Relaxed structures from a DFT study of these cases:
- the reaction [C6H5N]H* + Ru(EtCp)2 → [C6H5N]Ru(EtCp)* + EtCpH (Ru(EtCp)2 = bis(ethylcyclopentadienyl)ruthenium) at a full inhibitor layer of aniline (bound by aniline + OH* → C6H6N* + H2O; 2.7 per nm²) on amorphous TiO2 with 4.1 OH per nm²
- the reaction O-H* + Ru(EtCp)2 → O-Ru(EtCp)* + EtCpH (Ru(EtCp)2 = bis(ethylcyclopentadienyl)ruthenium) at a full inhibitor layer of aniline (bound by aniline + OH* → C6H6N* + H2O; 2.7 per nm²) on amorphous TiO2 with 4.1 OH per nm²
- bis(ethylcyclopentadienyl)ruthenium adsorbed on a full inhibitor layer of aniline (bound by aniline + OH* → C6H6N* + H2O; 2.7 per nm²) on amorphous TiO2 with 4.1 OH per nm²
- bis(ethylcyclopentadienyl)ruthenium adsorbed on a full inhibitor layer of aniline (bound by aniline + OH* → C6H6N* + H2O; 2.7 per nm²), less one molecule per cell, on amorphous TiO2 with 4.1 OH per nm²
- the reaction O-H* + Ru(EtCp)2 → O-Ru(EtCp)* + EtCpH (Ru(EtCp)2 = bis(ethylcyclopentadienyl)ruthenium) at a full inhibitor layer of aniline (bound by aniline + OH* → C6H6N* + H2O; 2.7 per nm²), less one molecule per cell, on amorphous TiO2 with 4.1 OH per nm²
- the reaction [C6H5N]H* + Ru(EtCp)2 → [C6H5N]Ru(EtCp)* + EtCpH (Ru(EtCp)2 = bis(ethylcyclopentadienyl)ruthenium) at a full inhibitor layer of aniline (bound by aniline + OH* → C6H6N* + H2O; 2.7 per nm²), less one molecule per cell, on amorphous TiO2 with 4.1 OH per nm²

They can include metastable forms and reference structures, such as a clean host or a free molecule. Learned potentials proposed many of the starting structures, and made any amorphous part.

A slab (C31H34N4O71RuTi36), relaxed in r2SCAN+rVV10 with the first 47 atoms held:
177
Lattice="13 0 0 -6.5 11.2583 0 0 0 30" pbc="T T F"
O 7.145 3.862 6
O -3.152 5.491 6.403
O 4.19 3.112 6.476
O 3.922 0.177 6.751
Ti 8.773 4.061 6.781
O -2.293 8.465 6.923
O 9.6 2.466 7.042
Ti 5.65 3.967 7.07
Ti -2.344 6.75 7.475
Ti 3.905 1.723 7.724
O 5.365 5.664 7.66
Ti -2.189 10.043 7.885
O -0.652 6.258 7.987
Ti 9.406 1.253 8.396
O 8.118 4.448 8.43
O 4.618 8.38 8.356
O 4.009 11.092 8.418
O 5.609 2.754 8.466
O 7.615 0.843 8.588
O 2.293 1.978 8.579
O -0.467 9.516 8.633
O -3.709 9.711 8.83
Ti 5.281 6.845 9.042
O 4.681 0.531 9.054
O -3.212 6.684 9.059
O 7.301 7.459 9.077
O 1.489 4.777 9.332
O 6.505 10.214 9.357
Ti 4.756 9.804 9.48
Ti 6.247 1.338 9.596
Ti 8.244 5.801 9.605
Ti 0.101 5.889 9.558
Ti -5.105 9.102 9.731
O 9.809 2.031 9.945
O 3.756 6.204 9.909
Ti 1.299 1.832 10.098
Ti 0.307 9.35 10.187
O 2.165 9.78 10.227
O -0.526 1.768 10.281
O 6.402 5.481 10.282
O 0.693 7.411 10.531
Ti 2.87 4.807 10.566
O -1.097 5.112 10.661
O 4.293 3.589 10.766
O 5.373 8.192 10.752
O -0.17 11.157 10.923
O 1.778 0.325 10.963
O 6.792 2.576 11.134
Ti 10.988 1.418 11.191
O 8.908 5.068 11.169
O 1.804 3.093 11.327
O -1.38 8.991 11.305
O 4.412 10.728 11.252
Ti 5.79 4.255 11.442
O -4.42 8.709 11.416
Ti -2.443 4.96 11.842
Ti 2.679 10.134 11.962
O 8.813 0.72 12.115
O 10.735 3.061 12.143
O 1.928 5.508 12.106
O 4.611 5.609 12.342
Ti 1.515 7.315 12.289
O 3.135 8.108 12.298
Ti -2.869 8.59 12.303
Ti 5.061 7.509 12.359
O -2.4 6.787 12.516
O 0.948 9.353 12.453
Ti 2.143 0.095 12.743
Ti 7.483 1.775 12.712
Ti -0.758 10.447 12.666
O -2.732 10.564 12.745
O 11.982 1.201 13.107
O 6.754 6.881 13.104
Ti 1.855 3.444 13.193
O 6.065 0.844 13.341
O 6.143 3.977 13.365
O 2.2 1.692 13.544
O 5.534 8.947 13.459
O -5.551 10.339 13.663
O -2.162 4.772 13.789
O 8.405 2.926 13.878
Ti -1.478 3.003 13.876
O 0.565 6.937 13.917
O 3.578 10.385 13.869
Ti 5.469 10.816 13.915
O 0.259 3.669 13.964
H 0.295 6.009 14.015
O -3.809 8.176 14.037
Ti 7.27 8.283 14.099
O -1.137 9.241 14.088
Ti 4.678 5.054 14.19
O 3.187 4.087 14.287
Ti -2.881 6.478 14.397
O 4.151 6.796 14.569
Ti 7.416 4.327 14.802
O 8.155 0.514 14.854
O 8.603 5.641 15.006
O 10.653 2.408 15.336
Ti -0.311 8.277 15.337
H 1.028 1.714 15.372
O -1.641 6.906 15.55
O 1.412 9.006 15.462
Ti 2.672 10.222 15.495
Ti 8.882 1.935 15.604
O 5.866 5.013 15.711
O 6.614 7.959 15.771
N 5.722 11.076 15.776
H 2.283 5.698 15.991
Ti 4.832 7.539 16.085
H -3.082 9.449 16.075
H 5.263 10.258 16.201
O 7.658 3.16 16.294
O 3.998 9.112 16.302
C 0.759 1.582 16.409
H -0.073 5.243 16.526
C -0.161 0.585 16.745
H 6.721 0.415 16.986
C 1.896 5.947 16.972
N 9.402 0.487 17.068
H 2.074 3.112 17.106
N -0.71 8.961 17.114
C -3.091 9.328 17.153
C 0.567 5.691 17.276
H -5.181 9.702 17.328
H 10.363 0.56 17.394
C 1.36 2.347 17.393
Ru 6.963 4.612 17.574
N 4.116 6.636 17.661
H 8.918 6.675 17.708
H 0.1 8.945 17.729
C -1.885 9.056 17.82
C 2.768 6.468 17.944
C -4.268 9.484 17.866
C 7.134 0.451 17.987
C 12.57 0.352 18.106
C 8.524 0.463 18.176
C 8.34 6.005 18.329
H 9.598 4.146 18.411
H 5.42 10.783 18.383
C 0.056 5.968 18.541
H 4.654 6.726 18.513
C 1.056 2.144 18.736
C 8.706 4.672 18.723
H -0.987 5.782 18.766
H 5.209 0.461 18.912
H 4.129 4.046 18.898
C 7.075 6.302 18.931
H 6.575 7.257 18.855
C 6.279 0.477 19.08
C 0.167 1.134 19.085
C 2.237 6.761 19.212
C -1.914 8.924 19.221
C -4.284 9.368 19.254
C 9.025 0.491 19.484
H 1.517 2.759 19.498
C 7.639 4.13 19.5
C 0.903 6.506 19.503
H 10.098 0.517 19.639
C 6.619 5.152 19.633
H -0.987 8.717 19.744
H -5.206 9.512 19.806
H 5.006 2.904 19.925
H 7.593 3.131 19.912
C 4.467 3.852 19.918
C -3.099 9.08 19.923
H 2.883 7.194 19.969
H -0.051 0.939 20.129
C 6.783 0.499 20.377
C 5.353 4.993 20.414
H 4.792 5.931 20.406
H 0.523 6.736 20.493
C 8.161 0.503 20.57
H 3.586 3.75 20.554
H -3.094 8.982 21.003
H 6.108 0.505 21.225
H 5.627 4.816 21.461
H 8.57 0.523 21.574

A slab (C24H26N4O71Ti36), relaxed in r2SCAN+rVV10 with the first 47 atoms held:
161
Lattice="13 0 0 -6.5 11.2583 0 0 0 30" pbc="T T F"
O 7.145 3.862 6
O -3.152 5.491 6.403
O 4.19 3.112 6.476
O 3.922 0.177 6.751
Ti 8.773 4.061 6.781
O -2.293 8.465 6.923
O 9.6 2.466 7.042
Ti 5.65 3.967 7.07
Ti -2.344 6.75 7.475
Ti 3.905 1.723 7.724
O 5.365 5.664 7.66
Ti -2.189 10.043 7.885
O -0.652 6.258 7.987
Ti 9.406 1.253 8.396
O 8.118 4.448 8.43
O 4.618 8.38 8.356
O 4.009 11.092 8.418
O 5.609 2.754 8.466
O 7.615 0.843 8.588
O 2.293 1.978 8.579
O -0.467 9.516 8.633
O -3.709 9.711 8.83
Ti 5.281 6.845 9.042
O 4.681 0.531 9.054
O -3.212 6.684 9.059
O 7.301 7.459 9.077
O 1.489 4.777 9.332
O 6.505 10.214 9.357
Ti 4.756 9.804 9.48
Ti 6.247 1.338 9.596
Ti 8.244 5.801 9.605
Ti 0.101 5.889 9.558
Ti -5.105 9.102 9.731
O 9.809 2.031 9.945
O 3.756 6.204 9.909
Ti 1.299 1.832 10.098
Ti 0.307 9.35 10.187
O 2.165 9.78 10.227
O -0.526 1.768 10.281
O 6.402 5.481 10.282
O 0.693 7.411 10.531
Ti 2.87 4.807 10.566
O -1.097 5.112 10.661
O 4.293 3.589 10.766
O 5.373 8.192 10.752
O -0.17 11.157 10.923
O 1.778 0.325 10.963
O 6.792 2.58 11.062
Ti 10.988 1.419 11.196
O 8.902 5.044 11.16
O 1.808 3.086 11.333
O -1.362 8.973 11.319
O 4.396 10.722 11.277
Ti 5.808 4.254 11.438
O -4.382 8.715 11.41
Ti -2.454 4.95 11.836
Ti 2.662 10.153 11.959
O 10.706 3.049 12.139
O 1.961 5.52 12.101
O 8.785 0.737 12.157
Ti 1.531 7.308 12.287
O 3.139 8.139 12.342
Ti -2.853 8.573 12.325
O 4.691 5.602 12.354
Ti 5.069 7.514 12.369
O -2.418 6.762 12.54
O 0.95 9.352 12.453
Ti 2.143 0.08 12.73
Ti 7.461 1.865 12.678
Ti -0.748 10.405 12.66
O -2.711 10.582 12.731
O 6.813 6.987 12.985
O 11.942 1.191 13.114
Ti 1.842 3.397 13.199
O 6.313 3.885 13.308
O 6.264 0.764 13.455
O 2.109 1.648 13.576
O 5.446 8.937 13.553
O -5.588 10.304 13.566
O -2.271 4.725 13.788
Ti -1.486 2.992 13.878
O 0.22 3.704 13.921
O 0.56 6.926 13.884
Ti 5.438 10.808 13.949
H 0.312 5.993 14
Ti 7.304 8.326 14.045
O 3.48 10.486 14.022
O 8.38 2.641 14.114
O -3.776 8.179 14.058
O -1.121 9.256 14.077
O 3.228 3.998 14.214
Ti 4.737 4.953 14.171
Ti -2.919 6.429 14.422
O 4.254 6.671 14.626
H 7.131 0.395 14.894
Ti 7.468 4.194 15.026
O 8.526 5.626 15.012
Ti -0.335 8.23 15.34
O 10.758 2.395 15.396
O 7.885 0.365 15.518
O -1.576 6.803 15.493
O 1.398 8.88 15.546
O 5.873 4.773 15.637
Ti 2.72 10.07 15.643
H 0.453 2.23 15.666
O 6.733 7.932 15.733
Ti 9.031 1.909 15.829
N 5.912 11.014 15.767
Ti 4.996 7.48 16.097
H 5.57 10.138 16.173
O 4.051 8.996 16.359
C 0.852 1.609 16.452
O 8.1 3.225 16.531
H -3.404 8.49 16.524
C 0.379 0.303 16.611
H 2.276 7.18 16.989
N 9.745 0.378 17.079
N -0.83 8.832 17.122
H 10.758 0.39 17.172
H 2.176 3.131 17.161
C 1.826 2.114 17.297
C -3.147 8.223 17.542
H -0.031 9.195 17.638
N 4.733 6.461 17.7
C -5.603 10.781 17.657
C 2.311 6.468 17.807
H 7.053 9.759 17.777
H 7.201 0.734 17.906
H 5.536 5.923 18.012
H 0.18 6.35 17.982
H 7.886 7.552 18.012
C -1.834 8.427 17.992
C 2.347 1.327 18.32
C 3.555 6.02 18.284
C 2.648 11.133 18.265
C 1.132 6.003 18.369
C -4.116 7.724 18.399
C 1.878 0.029 18.494
C 7.802 0.121 18.566
H 4.445 10.144 18.91
H 3.112 1.728 18.973
C 3.405 10.345 19.143
C 3.569 5.1 19.344
C -1.55 8.172 19.345
H -4.215 10.653 19.274
C 1.156 5.095 19.424
H 4.523 4.745 19.722
C -3.822 7.459 19.732
H -0.537 8.315 19.704
C 0.738 10.848 19.72
H 0.231 4.733 19.855
C 2.383 4.652 19.906
H -0.304 11.049 19.938
C -2.534 7.702 20.201
C 2.831 9.82 20.289
H 8.415 7.073 20.397
C 1.495 10.066 20.584
H 2.418 3.942 20.724
H 3.431 9.207 20.951
H -2.286 7.503 21.238
H 1.047 9.65 21.478

A slab (C24H26N4O71Ti36), relaxed in r2SCAN+rVV10 with the first 47 atoms held:
161
Lattice="13 0 0 -6.5 11.2583 0 0 0 30" pbc="T T F"
O 7.145 3.862 6
O -3.152 5.491 6.403
O 4.19 3.112 6.476
O 3.922 0.177 6.751
Ti 8.773 4.061 6.781
O -2.293 8.465 6.923
O 9.6 2.466 7.042
Ti 5.65 3.967 7.07
Ti -2.344 6.75 7.475
Ti 3.905 1.723 7.724
O 5.365 5.664 7.66
Ti -2.189 10.043 7.885
O -0.652 6.258 7.987
Ti 9.406 1.253 8.396
O 8.118 4.448 8.43
O 4.618 8.38 8.356
O 4.009 11.092 8.418
O 5.609 2.754 8.466
O 7.615 0.843 8.588
O 2.293 1.978 8.579
O -0.467 9.516 8.633
O -3.709 9.711 8.83
Ti 5.281 6.845 9.042
O 4.681 0.531 9.054
O -3.212 6.684 9.059
O 7.301 7.459 9.077
O 1.489 4.777 9.332
O 6.505 10.214 9.357
Ti 4.756 9.804 9.48
Ti 6.247 1.338 9.596
Ti 8.244 5.801 9.605
Ti 0.101 5.889 9.558
Ti -5.105 9.102 9.731
O 9.809 2.031 9.945
O 3.756 6.204 9.909
Ti 1.299 1.832 10.098
Ti 0.307 9.35 10.187
O 2.165 9.78 10.227
O -0.526 1.768 10.281
O 6.402 5.481 10.282
O 0.693 7.411 10.531
Ti 2.87 4.807 10.566
O -1.097 5.112 10.661
O 4.293 3.589 10.766
O 5.373 8.192 10.752
O -0.17 11.157 10.923
O 1.778 0.325 10.963
O 6.784 2.575 11.069
Ti 10.989 1.423 11.2
O 8.913 5.034 11.155
O 1.804 3.094 11.321
O -1.392 8.98 11.256
O 4.387 10.732 11.272
Ti 5.804 4.257 11.438
O -4.376 8.749 11.419
Ti -2.447 4.943 11.844
Ti 2.665 10.139 11.957
O 1.959 5.514 12.104
O 8.771 0.73 12.16
O 10.709 3.041 12.169
O 4.682 5.609 12.339
Ti 1.514 7.306 12.297
O 3.127 8.148 12.345
Ti -2.83 8.58 12.331
Ti 5.066 7.527 12.377
O 0.934 9.352 12.432
O -2.435 6.757 12.535
Ti -0.76 10.411 12.619
Ti 2.134 0.072 12.73
Ti 7.446 1.841 12.677
O -2.709 10.614 12.714
O 6.794 6.997 13.009
O 11.946 1.178 13.15
Ti 1.843 3.423 13.185
O 6.287 3.894 13.317
O 6.246 0.735 13.464
O 2.132 1.664 13.535
O 5.44 8.961 13.554
O -5.582 10.318 13.629
O -2.231 4.739 13.806
Ti -1.483 2.986 13.911
O 0.231 3.69 13.932
O 0.528 6.908 13.868
O -1.207 9.115 13.903
H 0.284 5.974 13.981
O 3.463 10.502 14.033
Ti 5.438 10.806 14.001
O 8.334 2.629 14.117
O -3.799 8.162 14.067
Ti 7.291 8.329 14.087
O 3.217 4.011 14.227
Ti 4.723 4.972 14.155
Ti -2.921 6.442 14.421
O 4.219 6.691 14.582
H 7.081 0.393 14.9
Ti 7.445 4.215 15.021
O 8.545 5.623 15.003
H 0.924 1.747 15.325
Ti -0.426 8.295 15.319
O 10.705 2.384 15.401
O 1.33 8.912 15.446
O 7.812 0.356 15.553
O 5.871 4.86 15.625
O -1.621 6.86 15.565
Ti 2.685 10.06 15.63
Ti 8.97 1.902 15.827
O 6.684 7.913 15.752
N 5.819 10.979 15.851
Ti 4.945 7.437 16.098
H 5.449 10.141 16.306
C 0.672 1.66 16.371
H 2.207 6.508 16.419
O 3.971 8.93 16.355
O 8.061 3.25 16.521
C -0.11 0.577 16.78
N -1.002 9.36 16.818
H 1.75 3.414 16.948
H -0.336 10.115 16.967
N 9.644 0.331 17.081
H 10.626 0.51 17.284
C 1.149 2.578 17.29
H -2.965 7.592 17.278
H -0.036 6.392 17.469
C 2.112 6.429 17.499
N 4.523 6.435 17.683
C -2.077 9.508 17.682
C -3.05 8.51 17.842
H 1.787 9.421 17.966
C 0.857 6.369 18.087
C 12.654 0.399 18.154
H 5.259 5.985 18.216
H 5.045 0.207 18.329
C 8.92 0.209 18.308
C 3.275 6.351 18.284
C -2.199 10.683 18.446
H 5.601 10.787 18.497
C 0.862 2.432 18.645
C 1.728 10.292 18.614
C -4.095 8.685 18.735
H 8.167 7.897 18.842
H 9.43 2.182 18.991
C 0.126 1.331 19.069
C 8.885 1.271 19.217
C -3.248 10.847 19.334
H 1.224 3.163 19.357
C 0.724 6.225 19.465
C -4.203 9.847 19.491
C 3.13 6.182 19.67
C 0.981 10.197 19.782
H 3.175 0.508 19.902
H -0.259 6.172 19.915
H 0.441 9.281 19.99
H -0.076 1.186 20.123
C 1.871 6.124 20.247
H -5.022 9.976 20.187
H 4.019 6.115 20.288
C 8.151 1.165 20.389
C 7.437 0.005 20.671
H 8.129 1.998 21.081
H 1.785 5.998 21.32
H 0.353 11.19 21.58

A slab (C38H44N4O71RuTi36), relaxed in r2SCAN+rVV10 with the first 47 atoms held:
194
Lattice="13 0 0 -6.5 11.2583 0 0 0 30" pbc="T T F"
O 7.145 3.862 6
O -3.152 5.491 6.403
O 4.19 3.112 6.476
O 3.922 0.177 6.751
Ti 8.773 4.061 6.781
O -2.293 8.465 6.923
O 9.6 2.466 7.042
Ti 5.65 3.967 7.069
Ti -2.344 6.75 7.475
Ti 3.905 1.723 7.724
O 5.365 5.664 7.66
Ti -2.189 10.043 7.885
O -0.652 6.258 7.987
Ti 9.406 1.253 8.396
O 8.118 4.448 8.43
O 4.618 8.38 8.356
O 4.009 11.092 8.418
O 5.609 2.754 8.466
O 7.615 0.843 8.588
O 2.293 1.978 8.579
O -0.467 9.516 8.633
O -3.709 9.711 8.83
Ti 5.281 6.845 9.042
O 4.681 0.531 9.054
O -3.212 6.684 9.059
O 7.301 7.459 9.077
O 1.489 4.777 9.332
O 6.505 10.214 9.357
Ti 4.756 9.804 9.48
Ti 6.247 1.338 9.596
Ti 8.244 5.801 9.605
Ti 0.101 5.889 9.558
Ti -5.105 9.102 9.731
O 9.809 2.031 9.945
O 3.756 6.204 9.909
Ti 1.299 1.832 10.098
Ti 0.307 9.35 10.187
O 2.165 9.78 10.227
O -0.526 1.768 10.281
O 6.402 5.481 10.282
O 0.693 7.411 10.531
Ti 2.87 4.807 10.566
O -1.097 5.112 10.661
O 4.293 3.589 10.766
O 5.373 8.192 10.752
O -0.17 11.157 10.923
O 1.778 0.325 10.963
O 6.792 2.583 11.042
Ti 10.99 1.423 11.196
O 8.909 5.049 11.162
O 1.808 3.085 11.336
O 4.394 10.73 11.274
Ti 5.807 4.257 11.435
O -4.418 8.688 11.405
O -1.357 8.979 11.355
Ti -2.447 4.949 11.841
Ti 2.669 10.146 11.966
O 1.955 5.517 12.106
O 8.771 0.722 12.155
O 10.703 3.046 12.155
O 4.673 5.603 12.336
Ti 1.523 7.309 12.297
Ti -2.899 8.56 12.31
Ti 5.079 7.519 12.376
O 3.133 8.14 12.35
O 0.941 9.354 12.443
O -2.407 6.77 12.523
Ti 2.161 0.094 12.738
Ti 7.442 1.856 12.654
Ti -0.745 10.407 12.652
O -2.706 10.538 12.774
O 6.791 6.96 13.019
O 11.98 1.196 13.113
Ti 1.866 3.421 13.204
O 6.329 3.892 13.285
O 6.221 0.788 13.427
O 5.481 8.963 13.512
O 2.156 1.665 13.588
O -5.546 10.318 13.576
O -2.203 4.748 13.79
Ti -1.465 2.997 13.884
O 0.255 3.698 13.947
H 0.199 6.003 13.941
O 0.504 6.923 13.867
Ti 5.466 10.812 13.938
O -3.761 8.191 14.041
O 3.526 10.512 14.02
O 8.37 2.622 14.087
Ti 7.292 8.31 14.084
Ti 4.74 5.001 14.157
O -0.999 9.379 14.227
O 3.224 4.035 14.252
Ti -2.892 6.459 14.416
O 4.266 6.689 14.627
H 7.11 0.321 14.933
Ti 7.481 4.213 14.975
O 8.561 5.625 15
O 10.74 2.392 15.372
Ti -0.251 8.278 15.377
O 1.562 8.797 15.38
O 7.869 0.31 15.545
H 0.709 1.973 15.458
O -1.616 6.889 15.515
O 5.902 4.816 15.606
Ti 2.79 10.022 15.649
O 6.729 7.904 15.729
Ti 8.998 1.888 15.777
N 5.9 10.941 15.777
H 2.413 5.793 16.119
Ti 4.977 7.364 16.228
H 5.571 10.052 16.17
H -2.195 10.79 16.198
O 4.093 8.948 16.402
C 0.517 1.712 16.488
O 8.108 3.237 16.487
H 0.04 5.562 16.737
C -0.08 0.481 16.774
N 9.766 0.377 17.042
H 10.766 0.559 17.065
H 3.668 3.846 17.098
C 2.089 6.076 17.116
H 7.757 6.285 17.23
N -0.574 8.918 17.167
H 6.075 2.684 17.254
H 1.31 3.53 17.267
C -2.245 10.669 17.276
C 0.867 2.574 17.51
C 0.749 5.947 17.463
H 2.855 0.994 17.556
N 4.41 6.459 17.758
H -0.033 8.32 17.792
C -1.455 9.685 17.891
C 3.445 0.229 18.043
C 4.199 3.613 18.008
C 12.775 0.1 18.12
C 5.469 3.012 18.078
C 3.055 6.495 18.057
C 7.363 6.3 18.235
H 1.269 10.264 18.228
H 5.827 10.398 18.349
C 9.281 0.533 18.364
H 6.183 8.151 18.386
C 0.311 6.265 18.746
H 10.639 2.144 18.799
C 0.657 2.222 18.841
Ru 5.574 5.087 18.931
C 6.909 7.557 18.944
C 1.756 10.989 18.871
H -0.734 6.147 19.01
C 0.135 0.969 19.137
H 8.294 4.451 19.062
C 9.861 1.501 19.199
C 7.682 5.329 19.209
H 7.75 8.232 19.186
C 3.751 3.897 19.344
C 2.577 6.873 19.329
C -1.552 9.523 19.285
C 3.388 0.092 19.429
C 5.835 2.947 19.454
H 0.915 2.912 19.635
H 2.807 4.336 19.622
C 1.237 6.757 19.665
H 6.76 2.54 19.834
H -0.961 8.747 19.761
H 4.432 8.982 19.907
H 2.765 0.755 20.014
C -2.365 10.352 20.042
H 3.295 7.193 20.07
H -0.016 0.67 20.168
C 4.758 3.469 20.245
C 6.299 6.912 20.172
C 1.378 11.106 20.203
C 7.002 5.709 20.416
C 9.478 1.609 20.527
H 5.921 9.691 20.53
H 0.591 10.468 20.583
H 0.916 7.033 20.664
C 5.076 9.05 20.787
C 8.496 0.768 21.042
H -2.411 10.218 21.118
H 9.956 2.347 21.162
C 5.575 7.682 21.242
H 7.028 5.171 21.354
H 4.747 7.083 21.637
H 4.508 9.547 21.576
C 4.651 3.495 21.742
H 3.673 3.082 22.011
H 8.21 0.835 22.084
H 5.729 1.659 22.118
H 4.642 4.531 22.094
H 6.258 7.827 22.091
H 6.736 3.095 22.224
C 5.742 2.701 22.445
H 5.604 2.724 23.527

A slab (C31H34N4O71RuTi36), relaxed in r2SCAN+rVV10 with the first 47 atoms held:
177
Lattice="13 0 0 -6.5 11.2583 0 0 0 30" pbc="T T F"
O 7.145 3.862 6
O -3.152 5.491 6.403
O 4.19 3.112 6.476
O 3.922 0.177 6.751
Ti 8.773 4.061 6.781
O -2.293 8.465 6.923
O 9.6 2.466 7.042
Ti 5.65 3.967 7.07
Ti -2.344 6.75 7.475
Ti 3.905 1.723 7.724
O 5.365 5.664 7.66
Ti -2.189 10.043 7.885
O -0.652 6.258 7.987
Ti 9.406 1.253 8.396
O 8.118 4.448 8.43
O 4.618 8.38 8.356
O 4.009 11.092 8.418
O 5.609 2.754 8.466
O 7.615 0.843 8.588
O 2.293 1.978 8.579
O -0.467 9.516 8.633
O -3.709 9.711 8.83
Ti 5.281 6.845 9.042
O 4.681 0.531 9.054
O -3.212 6.684 9.059
O 7.301 7.459 9.077
O 1.489 4.777 9.332
O 6.505 10.214 9.357
Ti 4.756 9.804 9.48
Ti 6.247 1.338 9.596
Ti 8.244 5.801 9.605
Ti 0.101 5.889 9.558
Ti -5.105 9.102 9.731
O 9.809 2.031 9.945
O 3.756 6.204 9.909
Ti 1.299 1.832 10.098
Ti 0.307 9.35 10.187
O 2.165 9.78 10.227
O -0.526 1.768 10.281
O 6.402 5.481 10.282
O 0.693 7.411 10.531
Ti 2.87 4.807 10.566
O -1.097 5.112 10.661
O 4.293 3.589 10.766
O 5.373 8.192 10.752
O -0.17 11.157 10.923
O 1.778 0.325 10.963
O 6.776 2.581 11.104
Ti 10.99 1.415 11.192
O 8.906 5.049 11.164
O 1.81 3.083 11.329
O -1.383 8.978 11.282
O 4.384 10.732 11.263
O -4.382 8.706 11.414
Ti 5.792 4.268 11.456
Ti -2.449 4.951 11.838
Ti 2.672 10.12 11.955
O 10.705 3.043 12.146
O 1.931 5.522 12.084
O 8.79 0.726 12.188
O 4.64 5.608 12.295
Ti 1.517 7.308 12.294
O 3.125 8.167 12.31
Ti -2.847 8.574 12.328
Ti 5.069 7.537 12.386
O 0.941 9.356 12.436
O -2.401 6.759 12.54
Ti -0.755 10.393 12.639
Ti 2.151 0.107 12.743
Ti 7.458 1.819 12.681
O -2.714 10.587 12.734
O 6.77 6.976 13.024
O 11.964 1.178 13.116
Ti 1.833 3.414 13.19
O 6.202 3.939 13.406
O 6.246 0.729 13.473
O 5.483 9.015 13.483
O 2.141 1.671 13.616
O -5.535 10.328 13.618
O -2.226 4.733 13.791
Ti -1.478 2.989 13.869
O 0.223 3.7 13.947
O 0.558 6.938 13.887
H 0.316 6.005 14.006
O -1.138 9.164 13.982
Ti 5.455 10.824 13.993
O 8.286 2.672 14.124
Ti 4.695 5.055 14.121
O -3.769 8.145 14.069
Ti 7.311 8.342 14.063
O 3.497 10.49 14.067
O 3.171 4.091 14.185
Ti -2.888 6.437 14.423
O 4.188 6.812 14.417
H 7.139 0.351 14.867
O 8.594 5.57 15.011
Ti 7.426 4.242 15.095
O 10.723 2.333 15.339
Ti -0.388 8.282 15.377
O 7.85 0.347 15.54
H 0.471 2.103 15.597
O 5.958 5.325 15.559
O -1.573 6.82 15.555
O 1.346 8.924 15.566
O 6.701 8.007 15.709
Ti 2.75 10.029 15.682
Ti 8.999 1.896 15.789
N 5.908 10.939 15.835
H 5.634 1.659 15.968
Ti 4.943 7.362 16.022
H 3.078 2.468 16.113
H 5.805 9.983 16.182
O 4.014 8.874 16.386
O 8.187 3.275 16.53
H 1.92 5.654 16.525
C 0.261 1.81 16.616
C 5.184 2.164 16.811
C -0.198 0.513 16.865
C 3.815 2.583 16.892
N -1.1 9.278 16.877
H -0.572 10.145 16.968
N 9.689 0.326 17.077
Ru 5.014 4.318 17.123
H 10.684 0.477 17.242
H 0.745 3.718 17.432
N 4.347 6.179 17.388
H -2.789 7.258 17.404
C 1.922 6.152 17.492
C 0.435 2.704 17.653
H -0.216 6.215 17.678
C -2.176 9.292 17.751
C -3 8.171 17.942
C 5.814 2.528 18.034
H 1.293 9.911 18.02
C 0.735 6.476 18.135
C 3.164 6.475 18.068
C 12.652 0.098 18.202
C 3.597 3.142 18.197
C 9.012 0.409 18.324
H 6.856 2.4 18.284
H 4.665 0.072 18.36
H 5.83 10.341 18.406
C -2.461 10.455 18.492
H 2.678 3.569 18.563
C 1.521 10.748 18.673
C -4.069 8.224 18.824
C 4.829 3.129 18.901
H 8.305 7.346 18.945
H 10.114 2.143 18.96
C 0.227 2.309 18.974
C -0.134 0.994 19.24
C 9.339 1.432 19.225
C 3.172 7.127 19.308
C 0.755 7.127 19.366
C -3.53 10.496 19.37
C -4.344 9.381 19.546
H 0.364 3.019 19.782
H 4.125 7.385 19.755
H 2.766 0.155 19.912
H -0.176 7.386 19.857
C 1.978 7.446 19.945
C 0.851 10.864 19.885
H 0.081 10.144 20.134
H -5.183 9.416 20.232
H -0.275 0.662 20.263
C 5.045 3.597 20.3
C 8.679 1.53 20.442
H 4.536 4.554 20.447
H 6.113 3.766 20.46
C 7.678 0.623 20.774
H 2.007 7.96 20.899
H 4.961 1.588 21.126
H 8.949 2.322 21.131
H 3.43 2.461 21.201
C 4.512 2.568 21.302
H 7.167 0.701 21.726
H 4.73 2.869 22.328
